Relaxed crystal structures

MgHf3N4 (C2/m), relaxed in r2SCAN:
{"group": "C2/m", "cell": {"a": 10.547, "b": 3.175, "c": 5.493, "beta": 100.15}, "sites": [["Mg", "2a", 0, 0, 0], ["Hf", "2d", 0, 0.5, 0.5], ["Hf", "4i", 0.7462, 0, 0.2463], ["N", "4i", 0.1249, 0, 0.3723], ["N", "4i", 0.3745, 0, 0.1266]]}

Hf4BN3 (C2/m), relaxed in r2SCAN:
{"group": "C2/m", "cell": {"a": 10.778, "b": 3.252, "c": 5.638, "beta": 99.86}, "sites": [["B", "2a", 0, 0, 0], ["N", "2d", 0, 0.5, 0.5], ["N", "4i", 0.7481, 0, 0.2558], ["Hf", "4i", 0.1235, 0, 0.3733], ["Hf", "4i", 0.3744, 0, 0.126]]}
